Relaxed structures: Im-3m Li(100) on Pm-3m ZrRu(100)

8 cells of Li(100) on 9 of ZrRu(100), with [011] along [010]; the film is strained by −0.6% and −0.6% in the plane and +1.3% along its normal. The learned potential PET-MAD placed the film on the substrate, for up to three pairs of terminations. DFT then relaxed up to 6 Å on each side of the interface, with the rest of the substrate held and the rest of the film rigid, and the same atoms of each slab alone.

The interface (Li56Ru36Zr36), relaxed in r2SCAN+rVV10:
128
Lattice="9.7623 0 0 0 9.7623 0 0 0 36" pbc="T T F"
Zr 0 0.003 6.576
Zr 3.254 0.003 6.576
Zr 6.508 0.003 6.576
Zr 0 3.257 6.576
Zr 3.254 3.257 6.576
Zr 6.508 3.257 6.576
Zr 0 6.511 6.576
Zr 3.254 6.511 6.576
Zr 6.508 6.511 6.576
Ru 1.626 1.625 8.129
Ru 4.88 1.625 8.129
Ru 8.134 1.625 8.129
Ru 1.626 4.879 8.129
Ru 4.88 4.879 8.129
Ru 8.134 4.879 8.129
Ru 1.626 8.133 8.129
Ru 4.88 8.133 8.129
Ru 8.134 8.133 8.129
Zr 0.005 0.003 9.821
Zr 3.259 0.003 9.821
Zr 6.513 0.003 9.821
Zr 0.005 3.257 9.821
Zr 3.259 3.257 9.821
Zr 6.513 3.257 9.821
Zr 0.005 6.511 9.821
Zr 3.259 6.511 9.821
Zr 6.513 6.511 9.821
Ru 1.627 1.627 11.443
Ru 4.881 1.627 11.443
Ru 8.135 1.627 11.443
Ru 1.627 4.881 11.443
Ru 4.881 4.881 11.443
Ru 8.135 4.881 11.443
Ru 1.627 8.135 11.443
Ru 4.881 8.135 11.443
Ru 8.135 8.135 11.443
Zr 3.253 0 13.08
Zr 6.507 0 13.081
Zr 9.761 0 13.078
Zr 3.253 3.255 13.078
Zr 6.507 3.254 13.078
Zr 9.761 3.254 13.074
Zr -0.001 6.509 13.078
Zr 3.253 6.509 13.081
Zr 6.507 6.509 13.08
Ru 1.628 1.626 14.639
Ru 4.879 1.626 14.64
Ru 8.131 1.626 14.633
Ru 1.628 4.885 14.633
Ru 4.881 4.884 14.64
Ru 8.132 4.885 14.639
Ru 1.628 8.137 14.64
Ru 4.88 8.137 14.645
Ru 8.132 8.136 14.64
Zr 6.506 3.257 16.349
Zr 9.761 3.257 16.336
Zr 9.761 6.511 16.348
Zr -0.001 0.002 16.35
Zr 3.253 0.002 16.356
Zr 6.505 0.001 16.365
Zr 3.253 3.256 16.35
Zr 3.255 6.513 16.366
Zr 6.507 6.511 16.355
Ru 1.613 1.642 17.729
Ru 8.142 1.637 17.726
Ru 1.62 4.879 17.727
Ru 8.143 4.875 17.729
Ru 4.89 1.642 17.751
Ru 4.869 4.87 17.75
Ru 1.613 8.127 17.751
Ru 4.879 8.141 17.766
Ru 8.146 8.149 17.75
Li 3.18 0.072 19.14
Li 6.565 6.449 19.141
Li 6.555 0.045 19.237
Li 9.741 0.088 19.189
Li 6.591 3.24 19.18
Li 3.163 3.278 19.188
Li 9.759 3.262 19.177
Li 0.016 6.428 19.177
Li 3.222 6.474 19.241
Li 4.887 8.161 20.609
Li 4.588 1.675 20.696
Li 5.178 4.828 20.707
Li 8.189 7.828 20.706
Li 1.583 8.421 20.703
Li 8.184 1.706 20.84
Li 1.552 4.844 20.832
Li 1.452 1.803 21.785
Li 8.289 4.725 21.803
Li 6.136 6.865 22.746
Li 3.579 9.427 22.748
Li 6.128 2.174 22.799
Li 3.578 4.383 22.793
Li 1.059 6.876 22.802
Li 8.61 9.425 22.793
Li 3.628 2.051 24.447
Li 8.51 2.051 24.447
Li 1.188 4.492 24.447
Li 6.069 4.492 24.447
Li 3.628 6.932 24.447
Li 8.51 6.932 24.447
Li 1.188 9.373 24.447
Li 6.069 9.373 24.447
Li 1.185 2.054 26.152
Li 6.066 2.054 26.152
Li 3.626 4.494 26.152
Li 8.507 4.494 26.152
Li 1.185 6.935 26.152
Li 6.066 6.935 26.152
Li 3.626 9.376 26.152
Li 8.507 9.376 26.152
Li 3.625 2.059 27.855
Li 8.506 2.059 27.855
Li 1.184 4.499 27.855
Li 6.065 4.499 27.855
Li 3.625 6.94 27.855
Li 8.506 6.94 27.855
Li 1.184 9.38 27.855
Li 6.065 9.38 27.855
Li 1.181 2.061 29.727
Li 6.062 2.061 29.727
Li 3.621 4.502 29.727
Li 8.502 4.502 29.727
Li 1.181 6.942 29.727
Li 6.062 6.942 29.727
Li 3.621 9.383 29.727
Li 8.502 9.383 29.727

The strained slab of Im-3m Li(100) alone (Li56), relaxed in r2SCAN+rVV10:
56
Lattice="9.7623 0 0 0 9.7623 0 0 0 24" pbc="T T F"
Li 1.183 2.06 6.547
Li 6.065 2.06 6.547
Li 3.624 4.501 6.547
Li 8.505 4.501 6.547
Li 1.183 6.941 6.547
Li 6.065 6.941 6.547
Li 3.624 9.382 6.547
Li 8.505 9.382 6.547
Li 3.625 2.059 8.42
Li 8.506 2.059 8.42
Li 1.185 4.5 8.42
Li 6.066 4.5 8.42
Li 3.625 6.94 8.42
Li 8.506 6.94 8.42
Li 1.185 9.381 8.42
Li 6.066 9.381 8.42
Li 1.186 2.057 10.199
Li 6.067 2.057 10.199
Li 3.626 4.498 10.199
Li 8.507 4.498 10.199
Li 1.186 6.938 10.199
Li 6.067 6.938 10.199
Li 3.626 9.379 10.199
Li 8.507 9.379 10.199
Li 3.627 2.056 12.001
Li 8.508 2.056 12.001
Li 1.187 4.496 12.001
Li 6.068 4.496 12.001
Li 3.627 6.937 12.001
Li 8.508 6.937 12.001
Li 1.187 9.377 12.001
Li 6.068 9.377 12.001
Li 1.184 2.058 13.706
Li 6.065 2.058 13.706
Li 3.624 4.499 13.706
Li 8.506 4.499 13.706
Li 1.184 6.939 13.706
Li 6.065 6.939 13.706
Li 3.624 9.38 13.706
Li 8.506 9.38 13.706
Li 3.623 2.063 15.409
Li 8.505 2.063 15.409
Li 1.183 4.504 15.409
Li 6.064 4.504 15.409
Li 3.623 6.944 15.409
Li 8.505 6.944 15.409
Li 1.183 9.385 15.409
Li 6.064 9.385 15.409
Li 1.179 2.065 17.28
Li 6.061 2.065 17.28
Li 3.62 4.506 17.28
Li 8.501 4.506 17.28
Li 1.179 6.946 17.28
Li 6.061 6.946 17.28
Li 3.62 9.387 17.28
Li 8.501 9.387 17.28

The interface (Li56Ru36Zr36), relaxed in r2SCAN+rVV10:
128
Lattice="9.7623 0 0 0 9.7623 0 0 0 38.4" pbc="T T F"
Ru 1.625 1.621 7.594
Ru 4.88 1.621 7.594
Ru 8.134 1.621 7.594
Ru 1.625 4.875 7.594
Ru 4.88 4.875 7.594
Ru 8.134 4.875 7.594
Ru 1.625 8.129 7.594
Ru 4.88 8.129 7.594
Ru 8.134 8.129 7.594
Zr 3.253 3.247 8.847
Zr 6.507 3.247 8.847
Zr 9.761 3.247 8.847
Zr 3.253 6.501 8.847
Zr 6.507 6.501 8.847
Zr 9.761 6.501 8.847
Zr 3.253 9.756 8.847
Zr 6.507 9.756 8.847
Zr 9.761 9.756 8.847
Ru 1.626 1.624 10.58
Ru 4.88 1.624 10.58
Ru 8.134 1.624 10.58
Ru 1.626 4.878 10.58
Ru 4.88 4.878 10.58
Ru 8.134 4.878 10.58
Ru 1.626 8.133 10.58
Ru 4.88 8.133 10.58
Ru 8.134 8.133 10.58
Zr 0 0 12.138
Zr 3.254 0 12.138
Zr 6.508 0 12.138
Zr 0 3.254 12.138
Zr 3.254 3.254 12.138
Zr 6.508 3.254 12.138
Zr 0 6.508 12.138
Zr 3.254 6.508 12.138
Zr 6.508 6.508 12.138
Ru 1.627 1.627 13.789
Ru 4.883 1.626 13.794
Ru 8.133 1.627 13.795
Ru 1.627 4.883 13.795
Ru 4.884 4.883 13.797
Ru 8.134 4.882 13.799
Ru 1.627 8.133 13.794
Ru 4.883 8.133 13.799
Ru 8.133 8.132 13.797
Zr 3.257 3.257 15.363
Zr 6.51 3.255 15.38
Zr 9.761 3.255 15.365
Zr 3.256 6.509 15.381
Zr 6.508 6.507 15.392
Zr 9.76 6.506 15.38
Zr 3.255 9.761 15.365
Zr 6.507 9.76 15.381
Zr 9.759 9.759 15.363
Ru 1.627 1.626 17.023
Ru 4.884 1.629 17.046
Ru 8.131 1.622 17.048
Ru 1.631 4.885 17.048
Ru 1.624 8.132 17.045
Ru 4.885 4.884 17.059
Ru 8.133 4.883 17.077
Ru 4.882 8.134 17.078
Ru 8.131 8.131 17.059
Zr 3.236 0.018 18.576
Zr 6.512 0.003 18.634
Zr 0.016 3.237 18.569
Zr 6.495 3.247 18.631
Zr 3.273 3.267 18.584
Zr 0.007 6.521 18.631
Zr 3.251 6.504 18.633
Zr 9.748 9.742 18.584
Zr 6.508 6.508 18.659
Li 8.241 4.774 20.852
Li 4.764 8.25 20.864
Li 1.619 1.633 20.966
Li 8.25 1.569 20.965
Li 4.742 1.697 21.034
Li 1.684 4.766 20.963
Li 1.556 8.272 21.035
Li 4.786 4.749 21.121
Li 8.267 8.228 21.121
Li 6.506 6.51 22.433
Li 6.137 0.04 22.722
Li 3.211 6.875 22.723
Li 6.988 3.179 22.777
Li 0.074 6.021 22.779
Li 0.112 0.244 22.985
Li 3.006 3.141 22.984
Li 3.075 0.175 24.062
Li 0.148 3.101 24.189
Li 7.703 0.536 24.847
Li 5.212 2.821 24.789
Li 2.712 5.309 24.848
Li 7.673 5.337 24.783
Li 5.265 7.746 24.761
Li 0.427 7.798 24.789
Li 0.358 0.45 26.507
Li 5.239 0.45 26.507
Li 2.798 2.891 26.507
Li 7.679 2.891 26.507
Li 0.358 5.331 26.507
Li 5.239 5.331 26.507
Li 2.798 7.772 26.507
Li 7.679 7.772 26.507
Li 2.796 0.453 28.212
Li 7.677 0.453 28.212
Li 0.355 2.893 28.212
Li 5.236 2.893 28.212
Li 2.796 5.334 28.212
Li 7.677 5.334 28.212
Li 0.355 7.775 28.212
Li 5.236 7.775 28.212
Li 0.354 0.458 29.915
Li 5.235 0.458 29.915
Li 2.794 2.898 29.915
Li 7.676 2.898 29.915
Li 0.354 5.339 29.915
Li 5.235 5.339 29.915
Li 2.794 7.78 29.915
Li 7.676 7.78 29.915
Li 2.791 0.46 31.786
Li 7.672 0.46 31.786
Li 0.35 2.901 31.786
Li 5.231 2.901 31.786
Li 2.791 5.341 31.786
Li 7.672 5.341 31.786
Li 0.35 7.782 31.786
Li 5.231 7.782 31.786
